Relaxed point defects in Mg3V2O8 (R-3m)

Each is one defect in a periodic cell, named by the atoms that it adds and removes. Nearby atoms may have rearranged, and its site needn't be the most stable one. Unless it was free, the lattice is the bulk crystal's, which may come from another functional.

V in place of one O atom (Mg18O47V13, charge +5, atomic moments summing to 1.7 μB), loosely relaxed in r2SCAN:
78
Lattice="-2.9959 1.7297 -9.152 -5.9918 -6.9188 -4.576 -8.9878 5.1891 0" pbc="T T T"
V -14.92 -1.667 -13.193
O -13.376 -0.728 -12.7
O -8.971 -3.3 -12.598
O -16.292 -0.906 -12.62
O -11.976 -3.39 -12.508
Mg -7.48 -4.341 -11.382
Mg -5.973 -1.73 -11.383
Mg -13.524 0.889 -11.227
Mg -11.993 -1.805 -11.145
Mg -10.424 0.909 -11.145
O -5.968 0.015 -10.398
O -10.34 -2.578 -10.336
O -7.556 -2.558 -10.295
O -14.991 -0.165 -10.323
O -8.928 -0.138 -10.338
O -11.972 -0.008 -10.271
O -13.347 2.686 -10.323
O -10.571 2.697 -10.307
V -8.949 -1.754 -9.781
V -11.972 3.504 -9.725
V -5.928 0.055 -8.602
V -12.015 0.02 -8.468
O -7.656 -4.413 -7.98
O -9.025 -1.708 -7.975
O -5.999 -1.539 -7.98
O -13.418 0.829 -7.981
O -4.537 0.827 -8.012
O -7.295 0.922 -8.038
O -8.947 3.679 -8.025
O -12 -1.59 -7.879
O -10.612 0.81 -7.884
O -11.985 3.481 -7.929
Mg -10.527 -2.764 -7.205
Mg -8.86 0.121 -7.206
Mg -7.466 -2.608 -7.083
Mg -6.034 -5.188 -6.911
Mg -4.516 -2.56 -6.911
Mg -7.495 2.631 -6.867
Mg -4.492 2.555 -6.886
Mg -11.974 5.189 -6.88
Mg -10.513 2.627 -6.838
O -11.943 -3.418 -5.824
O -6.034 -3.435 -5.803
O -9.002 1.674 -5.823
O -2.998 1.701 -5.822
O -7.662 -5.911 -5.708
O -9.026 -3.309 -5.684
O -7.641 -0.906 -5.684
O -13.477 -0.769 -5.703
O -4.704 -0.791 -5.707
O -6.038 1.558 -5.722
O -12.061 1.669 -5.704
O -7.623 4.344 -5.731
O -10.408 4.373 -5.746
V -9.014 -5.115 -5.138
V -6.07 -0.015 -5.138
V -12.199 0.119 -5.055
V -9.023 5.154 -5.149
V -8.807 -1.834 -4.46
V -5.97 -3.47 -4.04
V -9.012 1.648 -4.041
V -3.011 1.649 -4.026
O -9.054 -0.16 -3.548
O -4.445 2.398 -3.461
O -10.357 2.456 -3.468
O -4.619 -2.689 -3.447
O -7.536 -2.565 -3.448
O -6.048 -0.041 -3.357
O -2.986 0.058 -3.437
O -7.658 2.447 -3.447
O -9.008 5.179 -3.354
O -11.99 0.003 -3.299
Mg -4.458 -0.846 -2.309
Mg -6.027 1.715 -2.291
Mg -10.481 4.315 -2.304
Mg -7.532 4.331 -2.262
O -8.989 3.364 -1.168
O -4.371 0.992 -1.147

V in place of one O atom (Mg18O47V13, charge +7), loosely relaxed in r2SCAN:
78
Lattice="-2.9959 1.7297 -9.152 -5.9918 -6.9188 -4.576 -8.9878 5.1891 0" pbc="T T T"
V -14.912 -1.681 -13.192
O -13.318 -0.7 -12.758
O -8.955 -3.306 -12.609
O -16.283 -0.912 -12.645
O -11.972 -3.369 -12.512
Mg -16.465 0.837 -11.403
Mg -14.95 3.46 -11.405
Mg -13.508 0.879 -11.22
Mg -11.986 -1.829 -11.083
Mg -10.399 0.914 -11.08
O -14.976 -0.166 -10.363
O -5.962 0.011 -10.404
O -13.339 2.674 -10.363
O -10.321 -2.591 -10.333
O -7.521 -2.579 -10.326
O -8.906 -0.149 -10.335
O -10.569 2.707 -10.297
O -11.963 -0.014 -10.223
V -8.915 -1.775 -9.803
V -11.982 3.502 -9.724
V -5.923 0.072 -8.613
V -12.042 0.038 -8.43
O -7.683 -4.412 -7.971
O -9.028 -1.707 -8.001
O -6.013 -1.517 -7.971
O -13.439 0.842 -7.951
O -4.53 0.832 -8.021
O -7.282 0.948 -8.04
O -8.948 3.668 -8.03
O -11.996 3.469 -7.923
O -12.019 -1.532 -7.723
O -10.666 0.808 -7.744
Mg -10.529 -2.778 -7.271
Mg -8.85 0.13 -7.276
Mg -7.466 -2.608 -7.14
Mg -6.086 -5.17 -6.925
Mg -4.557 -2.523 -6.923
Mg -4.485 2.547 -6.892
Mg -7.487 2.631 -6.864
Mg -11.976 5.195 -6.891
Mg -10.488 2.676 -6.844
O -11.929 -3.399 -5.814
O -6.059 -3.421 -5.793
O -9.012 1.651 -5.816
O -2.993 1.698 -5.827
O -7.67 -5.913 -5.692
O -9.017 -3.22 -5.666
O -7.713 -0.957 -5.667
O -4.707 -0.783 -5.691
O -6.04 1.55 -5.71
O -7.63 4.338 -5.722
O -10.409 4.384 -5.74
O -13.518 -0.68 -5.632
O -12.157 1.651 -5.638
V -12.132 0.075 -5.165
V -9.014 -5.111 -5.134
V -6.073 -0.017 -5.133
V -9.025 5.164 -5.148
V -8.739 -1.871 -4.439
V -5.954 -3.479 -4.038
V -8.997 1.649 -4.042
V -3.024 1.636 -4.036
O -9.048 -0.222 -3.607
O -4.605 -2.701 -3.459
O -4.462 2.375 -3.46
O -10.348 2.451 -3.495
O -7.651 2.454 -3.452
O -7.552 -2.557 -3.398
O -6.064 -0.055 -3.359
O -11.964 -0.015 -3.432
O -2.987 0.049 -3.445
O -9.002 5.195 -3.347
Mg -4.447 -0.85 -2.316
Mg -6.023 1.708 -2.286
Mg -10.487 4.314 -2.316
Mg -7.562 4.285 -2.267
O -9 3.361 -1.163
O -4.364 0.997 -1.133

V in place of one O atom (Mg18O47V13, charge -1), loosely relaxed in r2SCAN:
78
Lattice="-2.9959 1.7297 -9.152 -5.9918 -6.9188 -4.576 -8.9878 5.1891 0" pbc="T T T"
V -14.914 -1.593 -13.217
O -9.014 -3.319 -12.564
O -16.343 -0.878 -12.583
O -11.972 -3.421 -12.504
O -13.406 -0.773 -12.51
Mg -7.504 -4.323 -11.468
Mg -11.972 -1.733 -11.352
Mg -10.479 0.857 -11.352
Mg -13.529 0.891 -11.237
O -5.989 -0.001 -10.388
O -10.384 -2.555 -10.317
O -7.566 -2.551 -10.327
O -13.576 -2.513 -10.297
O -15.016 -0.134 -10.274
O -8.971 -0.109 -10.32
O -11.981 0 -10.283
O -10.607 2.638 -10.302
O -13.391 2.69 -10.277
V -8.967 -1.742 -9.786
V -11.979 3.481 -9.723
V -5.961 0.007 -8.582
V -12.006 0.019 -8.502
O -7.621 -4.387 -7.956
O -8.981 -1.734 -7.99
O -11.98 -1.607 -7.978
O -6.001 -1.588 -7.961
O -13.414 0.828 -7.953
O -10.581 0.81 -7.986
O -7.343 0.838 -8.023
O -4.563 0.806 -8.012
O -8.895 3.711 -8.033
O -11.975 3.462 -7.911
Mg -10.538 -2.67 -7.044
Mg -8.951 0.081 -7.044
Mg -7.49 -2.596 -6.914
Mg -10.444 2.63 -6.884
Mg -7.475 2.646 -6.882
Mg -4.511 2.581 -6.873
Mg -11.98 5.19 -6.869
Mg -14.937 -0.032 -6.783
Mg -13.432 2.571 -6.784
O -8.952 1.769 -5.9
O -7.614 -5.934 -5.751
O -6.011 -3.449 -5.788
O -4.667 -0.819 -5.752
O -6.012 1.6 -5.777
O -2.992 1.725 -5.813
O -13.256 -0.883 -5.742
O -11.847 1.533 -5.743
O -10.395 4.381 -5.748
O -9.1 -3.335 -5.616
O -7.657 -0.842 -5.626
V -9.025 -5.115 -5.166
V -6.085 -0.013 -5.168
V -11.867 -0.074 -5.086
V -9.003 5.169 -5.145
V -9.384 -1.508 -4.729
V -9.069 1.613 -4.059
V -6.028 -3.437 -3.981
V -2.988 1.699 -4.006
O -7.66 2.405 -3.462
O -7.479 -2.599 -3.437
O -4.626 -2.642 -3.413
O -9.034 -0.107 -3.37
O -6.026 -0.027 -3.358
O -2.982 0.086 -3.441
O -10.405 2.492 -3.428
O -4.399 2.481 -3.45
O -11.971 -0.008 -3.278
O -8.986 5.182 -3.337
Mg -3.003 -3.448 -2.317
Mg -1.499 -0.865 -2.29
Mg -4.492 -0.842 -2.301
Mg -6.03 1.692 -2.307
Mg -7.501 4.275 -2.305
O -6.012 3.407 -1.328
O -4.397 0.945 -1.207
O -8.994 3.352 -1.171

V in place of one O atom (Mg18O47V13, charge +2, atomic moments summing to 2.5 μB), loosely relaxed in r2SCAN:
78
Lattice="-2.9959 1.7297 -9.152 -5.9918 -6.9188 -4.576 -8.9878 5.1891 0" pbc="T T T"
V -14.943 -1.698 -13.162
O -9.018 -3.293 -12.575
O -16.329 -0.921 -12.576
O -13.469 -0.834 -12.607
O -11.989 -3.428 -12.518
Mg -7.505 -4.323 -11.437
Mg -11.989 -1.755 -11.303
Mg -13.529 0.891 -11.26
Mg -10.465 0.881 -11.303
O -5.985 0.011 -10.396
O -10.378 -2.55 -10.331
O -7.578 -2.544 -10.314
O -15.005 -0.144 -10.299
O -8.972 -0.118 -10.331
O -11.985 0 -10.297
O -13.372 2.688 -10.301
O -10.592 2.664 -10.309
V -8.976 -1.738 -9.785
V -11.978 3.481 -9.719
V -5.952 0.03 -8.595
V -12.001 0.012 -8.497
O -7.622 -4.412 -7.993
O -9.001 -1.722 -7.983
O -5.982 -1.57 -7.995
O -13.402 0.82 -7.973
O -4.561 0.819 -8.011
O -7.333 0.867 -8.029
O -8.972 3.628 -7.993
O -11.981 -1.601 -7.923
O -10.593 0.799 -7.925
O -11.981 3.465 -7.917
Mg -10.51 -2.709 -7.084
Mg -8.9 0.078 -7.084
Mg -7.459 -2.612 -7.023
Mg -7.488 2.621 -6.863
Mg -4.5 2.578 -6.885
Mg -11.979 5.187 -6.871
Mg -5.998 -5.198 -6.85
Mg -4.489 -2.586 -6.85
Mg -10.492 2.61 -6.835
O -11.961 -3.46 -5.808
O -6.025 -3.441 -5.806
O -8.975 1.712 -5.807
O -3.001 1.717 -5.82
O -7.633 -5.949 -5.737
O -9.022 -3.425 -5.722
O -7.538 -0.856 -5.727
O -13.393 -0.822 -5.718
O -4.659 -0.796 -5.735
O -11.974 1.626 -5.718
O -6.019 1.578 -5.749
O -10.396 4.377 -5.728
O -7.604 4.38 -5.732
V -9.004 -5.137 -5.157
V -6.048 -0.016 -5.157
V -12.082 0.053 -5.074
V -9.007 5.17 -5.143
V -9.039 -1.701 -4.616
V -6.041 -3.431 -4.013
V -8.997 1.685 -4.01
V -3.001 1.682 -4.02
O -7.53 -2.571 -3.48
O -9.007 -0.026 -3.461
O -4.417 2.458 -3.454
O -4.652 -2.652 -3.422
O -6.023 -0.011 -3.366
O -2.991 0.083 -3.437
O -10.364 2.497 -3.423
O -7.627 2.497 -3.415
O -11.978 -0.004 -3.288
O -8.992 5.183 -3.342
Mg -3.004 -3.447 -2.286
Mg -4.483 -0.851 -2.309
Mg -6.014 1.715 -2.287
Mg -10.482 4.321 -2.295
Mg -7.507 4.321 -2.26
O -4.379 0.963 -1.175
O -8.987 3.352 -1.15

V in place of one O atom (Mg18O47V13, charge +4, atomic moments summing to 2.6 μB), loosely relaxed in r2SCAN:
78
Lattice="-2.9959 1.7297 -9.152 -5.9918 -6.9188 -4.576 -8.9878 5.1891 0" pbc="T T T"
V -14.921 -1.674 -13.177
O -13.412 -0.768 -12.651
O -8.995 -3.286 -12.582
O -16.297 -0.905 -12.607
O -11.977 -3.407 -12.521
Mg -7.494 -4.327 -11.384
Mg -5.989 -1.722 -11.387
Mg -11.977 -1.77 -11.235
Mg -13.522 0.892 -11.227
Mg -10.451 0.883 -11.24
O -5.969 0.018 -10.399
O -10.359 -2.569 -10.318
O -7.565 -2.55 -10.291
O -14.996 -0.153 -10.309
O -8.949 -0.123 -10.315
O -11.976 -0.004 -10.263
O -13.36 2.687 -10.304
O -10.579 2.669 -10.302
V -8.964 -1.744 -9.779
V -11.97 3.488 -9.72
V -5.921 0.054 -8.605
V -12.005 0.014 -8.469
O -7.649 -4.422 -7.994
O -9.026 -1.71 -7.969
O -5.992 -1.543 -7.99
O -13.408 0.822 -7.969
O -4.529 0.825 -8.015
O -7.284 0.927 -8.049
O -8.949 3.665 -8.012
O -11.99 -1.595 -7.874
O -10.604 0.804 -7.87
O -11.98 3.472 -7.921
Mg -10.523 -2.786 -7.21
Mg -8.841 0.125 -7.206
Mg -7.458 -2.616 -7.081
Mg -6.033 -5.189 -6.892
Mg -4.518 -2.563 -6.894
Mg -7.485 2.639 -6.855
Mg -4.488 2.569 -6.892
Mg -11.963 5.188 -6.886
Mg -10.506 2.621 -6.826
O -11.937 -3.423 -5.816
O -6.039 -3.435 -5.803
O -8.995 1.675 -5.813
O -3 1.698 -5.826
O -7.65 -5.936 -5.721
O -9.021 -3.364 -5.728
O -7.608 -0.883 -5.727
O -13.47 -0.781 -5.702
O -4.69 -0.791 -5.716
O -6.032 1.556 -5.735
O -12.053 1.676 -5.699
O -10.392 4.375 -5.742
O -7.602 4.368 -5.732
V -9.002 -5.124 -5.151
V -6.065 -0.022 -5.148
V -9.007 5.162 -5.147
V -12.22 0.134 -5.035
V -8.903 -1.785 -4.559
V -6.031 -3.437 -4.021
V -3.008 1.64 -4.031
V -9.002 1.654 -4.021
O -9.028 -0.097 -3.493
O -4.446 2.386 -3.476
O -4.65 -2.675 -3.428
O -7.528 -2.572 -3.429
O -6.035 -0.031 -3.366
O -2.984 0.049 -3.443
O -10.357 2.462 -3.448
O -7.642 2.463 -3.431
O -11.99 0.006 -3.284
O -8.997 5.179 -3.349
Mg -4.471 -0.855 -2.311
Mg -6.029 1.703 -2.278
Mg -10.475 4.307 -2.308
Mg -7.523 4.322 -2.26
O -4.366 0.985 -1.163
O -8.98 3.352 -1.161

V in place of one O atom (Mg18O47V13, charge +6, atomic moments summing to 0.9 μB), loosely relaxed in r2SCAN:
78
Lattice="-2.9959 1.7297 -9.152 -5.9918 -6.9188 -4.576 -8.9878 5.1891 0" pbc="T T T"
V -14.917 -1.672 -13.197
O -13.39 -0.687 -12.741
O -8.969 -3.299 -12.601
O -16.292 -0.902 -12.639
O -11.972 -3.382 -12.503
Mg -7.49 -4.345 -11.396
Mg -5.974 -1.72 -11.397
Mg -13.507 0.879 -11.238
Mg -11.973 -1.811 -11.133
Mg -10.408 0.894 -11.132
O -5.964 0.016 -10.403
O -10.33 -2.584 -10.317
O -7.533 -2.571 -10.317
O -14.983 -0.152 -10.345
O -8.917 -0.143 -10.318
O -13.354 2.673 -10.346
O -10.581 2.683 -10.297
O -11.963 -0.014 -10.233
V -8.926 -1.767 -9.786
V -11.985 3.492 -9.727
V -5.923 0.067 -8.61
V -12.022 0.025 -8.441
O -7.677 -4.405 -7.983
O -9.027 -1.707 -7.98
O -6.017 -1.526 -7.983
O -4.529 0.829 -8.019
O -7.279 0.951 -8.048
O -8.939 3.677 -8.025
O -13.419 0.829 -7.95
O -11.993 3.465 -7.923
O -10.643 0.795 -7.759
O -12 -1.552 -7.749
Mg -10.512 -2.8 -7.239
Mg -8.823 0.126 -7.24
Mg -7.47 -2.606 -7.091
Mg -6.082 -5.171 -6.924
Mg -4.555 -2.527 -6.924
Mg -7.485 2.639 -6.859
Mg -4.489 2.552 -6.888
Mg -10.483 2.67 -6.853
Mg -11.976 5.193 -6.889
O -11.945 -3.406 -5.827
O -6.038 -3.434 -5.804
O -9.013 1.67 -5.826
O -2.997 1.697 -5.827
O -7.66 -5.918 -5.702
O -9.023 -3.305 -5.677
O -7.643 -0.911 -5.678
O -4.698 -0.789 -5.701
O -6.037 1.557 -5.716
O -10.401 4.384 -5.746
O -7.616 4.36 -5.722
O -13.491 -0.696 -5.647
O -12.131 1.643 -5.649
V -9.019 5.171 -5.151
V -9.013 -5.122 -5.131
V -6.064 -0.014 -5.131
V -12.13 0.078 -5.133
V -8.77 -1.855 -4.467
V -5.976 -3.466 -4.038
V -9.006 1.648 -4.044
V -3.019 1.638 -4.034
O -9.097 -0.167 -3.591
O -4.462 2.37 -3.471
O -10.361 2.454 -3.488
O -4.619 -2.692 -3.45
O -7.526 -2.571 -3.418
O -11.999 0.007 -3.403
O -6.054 -0.049 -3.351
O -2.984 0.049 -3.444
O -7.653 2.443 -3.446
O -8.997 5.194 -3.348
Mg -4.454 -0.848 -2.312
Mg -6.029 1.702 -2.281
Mg -10.485 4.314 -2.314
Mg -7.554 4.283 -2.277
O -8.996 3.353 -1.169
O -4.369 0.992 -1.14

One interstitial Mg atom (Mg40O104V26, charge +2), relaxed in r2SCAN:
170
Lattice="-11.9837 3.4594 -4.576 -8.9878 -8.6485 4.576 -2.9959 12.1079 4.576" pbc="T T T"
O -13.576 2.539 -3.403
O -10.367 2.526 -3.419
O -11.978 5.319 -3.415
Mg -11.966 1.728 -2.288
Mg -6.005 1.738 -2.282
Mg -13.472 4.339 -2.287
Mg -10.479 4.323 -2.298
Mg -13.477 9.508 -2.287
O -17.98 -1.86 -1.16
O -14.98 -1.743 -1.224
O -16.382 0.919 -1.173
O -13.577 0.918 -1.173
O -10.37 0.925 -1.162
O -7.585 0.924 -1.164
O -4.391 0.954 -1.156
O -14.979 3.348 -1.173
O -8.983 3.338 -1.163
O -11.972 3.464 -1.224
O -5.986 3.471 -1.231
O -13.365 6.122 -1.157
O -10.58 6.116 -1.154
O -11.97 8.536 -1.151
O -14.974 8.654 -1.225
O -13.572 11.298 -1.165
V -17.978 -3.467 -0.585
V -14.979 1.728 -0.635
V -8.98 1.731 -0.585
V -2.996 1.758 -0.575
V -11.972 6.924 -0.582
V -14.958 12.094 -0.576
V -14.979 -1.759 0.575
V -8.993 -1.732 0.586
V -17.997 3.472 0.577
V -11.958 3.472 0.575
V -5.99 3.472 0.582
V -14.974 8.642 0.585
V -8.931 8.68 0.58
O -17.968 -3.462 1.226
O -11.989 -3.472 1.231
O -14.976 -3.357 1.165
O -8.991 -3.339 1.164
O -16.373 -0.954 1.157
O -13.583 -0.955 1.157
O -19.572 -0.918 1.165
O -10.388 -0.926 1.164
O -7.603 -0.926 1.162
O -4.397 -0.92 1.174
O -14.979 1.729 1.17
O -8.99 1.737 1.226
O -2.994 1.742 1.224
O -17.999 1.862 1.158
O -11.959 1.862 1.156
O -5.991 1.864 1.157
O -19.382 4.268 1.167
O -16.603 4.277 1.159
O -13.352 4.28 1.156
O -10.576 4.274 1.165
O -7.384 4.278 1.151
O -4.594 4.274 1.155
O -17.98 6.912 1.226
O -11.97 6.92 1.231
O -5.993 6.946 1.213
O -14.975 7.031 1.164
O -8.957 7.086 1.153
O -16.367 9.443 1.161
O -13.584 9.448 1.163
O -10.324 9.453 1.154
O -7.473 9.518 1.152
O -14.97 12.1 1.223
O -11.975 12.218 1.154
Mg -16.512 0.841 2.124
Mg -13.443 0.842 2.12
Mg -14.975 3.501 2.124
Mg -16.479 -4.331 2.287
Mg -13.481 -4.325 2.289
Mg -10.483 -4.318 2.29
Mg -7.495 -4.324 2.3
Mg -17.991 -1.737 2.281
Mg -11.968 -1.739 2.283
Mg -6.008 -1.729 2.289
Mg -19.487 0.857 2.283
Mg -10.471 0.854 2.281
Mg -7.492 0.87 2.279
Mg -4.501 0.88 2.289
Mg -20.971 3.459 2.289
Mg -8.981 3.46 2.287
Mg -2.993 3.464 2.298
Mg -7.491 6.035 2.294
Mg -4.495 6.037 2.295
Mg -19.477 6.058 2.288
Mg -16.475 6.069 2.282
Mg -13.481 6.071 2.282
Mg -10.486 6.053 2.288
Mg -17.978 8.642 2.278
Mg -11.99 8.647 2.289
Mg -16.47 11.227 2.288
Mg -13.478 11.237 2.298
Mg -10.499 11.253 2.296
Mg -5.996 8.605 2.454
Mg -7.527 11.265 2.456
O -20.963 5.177 3.346
O -9.001 5.187 3.346
O -11.986 -5.293 3.412
O -8.995 -5.188 3.351
O -16.346 -2.486 3.422
O -13.614 -2.484 3.425
O -10.394 -2.526 3.425
O -7.607 -2.527 3.421
O -8.995 -0.111 3.422
O -17.951 0.013 3.364
O -14.982 0.016 3.425
O -12.008 0.014 3.361
O -6.001 0.006 3.354
O -16.463 2.585 3.428
O -13.497 2.587 3.424
O -19.311 2.652 3.426
O -10.648 2.654 3.423
O -7.388 2.659 3.413
O -4.604 2.663 3.415
O -17.946 5.02 3.424
O -12.014 5.021 3.424
O -5.996 5.076 3.412
O -14.978 5.161 3.364
O -19.581 7.839 3.414
O -16.377 7.832 3.422
O -13.587 7.828 3.425
O -10.395 7.833 3.411
O -7.619 7.826 3.421
O -4.368 7.83 3.418
O -14.98 10.242 3.419
O -9.011 10.244 3.42
O -11.98 10.37 3.351
O -5.992 10.378 3.406
V -14.981 -1.665 3.997
V -8.998 -1.722 3.995
V -17.918 3.426 3.998
V -12.04 3.428 3.996
V -5.997 3.464 3.991
V -14.981 8.635 3.995
V -9.012 8.634 4.001
Mg -14.979 1.729 4.576
V -8.985 -5.182 5.162
V -12.039 0.032 5.155
V -14.976 5.124 5.156
V -20.959 5.18 5.158
V -8.999 5.183 5.158
V -5.991 10.377 5.21
O -10.378 -4.381 5.739
O -12.012 -1.562 5.729
O -10.646 0.806 5.727
O -13.494 0.872 5.724
O -14.976 3.442 5.727
O -9 3.572 5.727
O -16.344 5.942 5.728
O -13.612 5.945 5.731
O -19.563 5.985 5.728
O -10.392 5.992 5.731
O -7.606 5.985 5.733
O -5.992 8.758 5.749
O -8.995 -1.719 5.807
O -17.949 3.444 5.791
O -12.008 3.446 5.788
O -8.999 8.643 5.801
Mg -10.47 2.602 6.869
Mg -11.967 5.196 6.871
Mg -7.499 7.768 6.864
Mg -13.445 2.617 7.029
O -11.959 1.597 7.995
O -13.585 4.412 7.996
O -10.386 4.377 7.987

One Mg vacancy (Mg38O104V26, charge -2), loosely relaxed in r2SCAN:
168
Lattice="-11.9837 3.4594 -4.576 -8.9878 -8.6485 4.576 -2.9959 12.1079 4.576" pbc="T T T"
O -13.591 2.521 -3.43
O -10.382 2.533 -3.435
O -11.973 5.314 -3.419
Mg -11.977 1.725 -2.288
Mg -6 1.727 -2.284
Mg -13.482 4.319 -2.299
Mg -10.478 4.31 -2.264
O -12.016 3.45 -1.268
O -5.957 3.455 -1.264
O -14.974 -1.723 -1.218
O -16.389 0.921 -1.176
O -13.604 0.92 -1.173
O -10.394 0.921 -1.195
O -7.582 0.92 -1.194
O -4.381 0.918 -1.168
O -14.996 3.326 -1.18
O -8.986 3.359 -1.177
O -13.361 6.115 -1.169
O -10.582 6.128 -1.177
O -11.979 8.529 -1.16
O -14.955 8.658 -1.209
O -13.582 11.298 -1.158
O -17.978 -1.843 -1.14
V -17.976 -3.458 -0.578
V -14.997 1.723 -0.596
V -8.988 1.731 -0.605
V -2.992 1.729 -0.59
V -11.973 6.918 -0.581
V -14.978 12.102 -0.59
V -14.979 -1.724 0.589
V -8.988 -1.708 0.593
V -17.986 3.46 0.58
V -12.069 3.453 0.557
V -5.906 3.457 0.56
V -8.988 8.634 0.59
V -14.962 8.655 0.595
O -8.989 1.641 1.126
O -13.471 4.271 1.144
O -10.75 4.311 1.061
O -7.224 4.315 1.063
O -4.501 4.27 1.148
O -11.98 12.221 1.14
O -17.974 -3.459 1.227
O -11.979 -3.447 1.227
O -14.981 -3.332 1.158
O -8.988 -3.322 1.17
O -19.568 -0.919 1.158
O -16.376 -0.92 1.158
O -13.589 -0.918 1.165
O -10.381 -0.915 1.17
O -7.598 -0.911 1.168
O -4.39 -0.923 1.158
O -15.004 1.72 1.209
O -2.979 1.723 1.213
O -17.98 1.85 1.16
O -12.016 1.841 1.173
O -5.963 1.843 1.174
O -19.377 4.251 1.176
O -16.598 4.264 1.169
O -11.971 6.918 1.221
O -5.999 6.912 1.217
O -8.986 7.029 1.154
O -14.963 7.051 1.18
O -10.378 9.448 1.165
O -7.592 9.444 1.16
O -16.355 9.459 1.173
O -13.57 9.456 1.175
O -14.984 12.102 1.217
O -17.942 6.929 1.267
Mg -16.48 -4.338 2.311
Mg -13.477 -4.318 2.282
Mg -10.479 -4.311 2.288
Mg -7.488 -4.328 2.279
Mg -17.972 -1.732 2.286
Mg -11.971 -1.705 2.289
Mg -6.012 -1.713 2.272
Mg -19.473 0.865 2.288
Mg -16.482 0.862 2.291
Mg -13.479 0.889 2.296
Mg -4.506 0.888 2.292
Mg -10.476 0.992 2.278
Mg -7.503 0.998 2.281
Mg -20.974 3.462 2.29
Mg -14.997 3.46 2.282
Mg -2.978 3.459 2.293
Mg -10.471 5.921 2.294
Mg -7.499 5.925 2.297
Mg -13.469 6.03 2.284
Mg -4.496 6.031 2.28
Mg -19.48 6.069 2.264
Mg -16.476 6.059 2.298
Mg -11.965 8.632 2.303
Mg -6.004 8.624 2.288
Mg -17.981 8.653 2.288
Mg -16.477 11.243 2.288
Mg -10.487 11.247 2.297
Mg -7.497 11.23 2.288
Mg -13.471 11.256 2.294
O -20.972 5.189 3.349
O -5.996 10.366 3.349
O -11.972 -5.312 3.404
O -8.99 -5.183 3.356
O -16.37 -2.522 3.396
O -13.581 -2.525 3.406
O -10.384 -2.526 3.417
O -7.598 -2.529 3.411
O -14.98 -0.122 3.414
O -8.99 -0.112 3.421
O -17.976 -0.004 3.351
O -11.976 0.006 3.359
O -6.005 0.001 3.354
O -19.378 2.649 3.418
O -13.474 2.649 3.428
O -4.505 2.648 3.432
O -16.595 2.651 3.413
O -17.985 5.064 3.419
O -12.012 5.075 3.401
O -5.958 5.079 3.403
O -14.996 5.196 3.363
O -19.576 7.846 3.435
O -13.586 7.842 3.418
O -10.379 7.828 3.407
O -7.595 7.833 3.405
O -4.386 7.837 3.411
O -16.368 7.857 3.43
O -8.987 10.24 3.406
O -14.976 10.264 3.416
O -11.981 10.376 3.354
O -10.75 2.603 3.513
O -7.226 2.609 3.514
O -8.986 5.277 3.45
V -14.978 -1.731 3.992
V -8.988 -1.716 3.986
V -17.985 3.456 3.99
V -12.069 3.461 4.016
V -5.906 3.466 4.018
V -8.988 8.625 3.984
V -14.972 8.656 3.993
V -8.977 -5.186 5.162
V -11.984 0.002 5.16
V -20.97 5.188 5.154
V -14.984 5.189 5.167
V -8.987 5.189 5.181
V -6 10.37 5.158
O -10.368 -4.381 5.739
O -11.982 -1.607 5.738
O -13.382 0.795 5.746
O -14.991 3.582 5.748
O -19.575 5.994 5.718
O -16.376 5.995 5.73
O -13.595 6 5.745
O -5.996 8.762 5.735
O -8.986 -1.725 5.801
O -10.592 0.792 5.756
O -17.973 3.453 5.796
O -12.018 3.465 5.839
O -8.988 3.561 5.753
O -10.392 5.999 5.77
O -7.58 5.998 5.771
O -8.99 8.65 5.798
Mg -10.482 2.609 6.841
Mg -10.481 -2.592 6.861
Mg -13.486 2.589 6.87
Mg -11.976 5.192 6.86
Mg -7.5 7.771 6.858
O -11.981 1.602 7.993
O -13.583 4.383 7.998
O -10.384 4.385 8.01
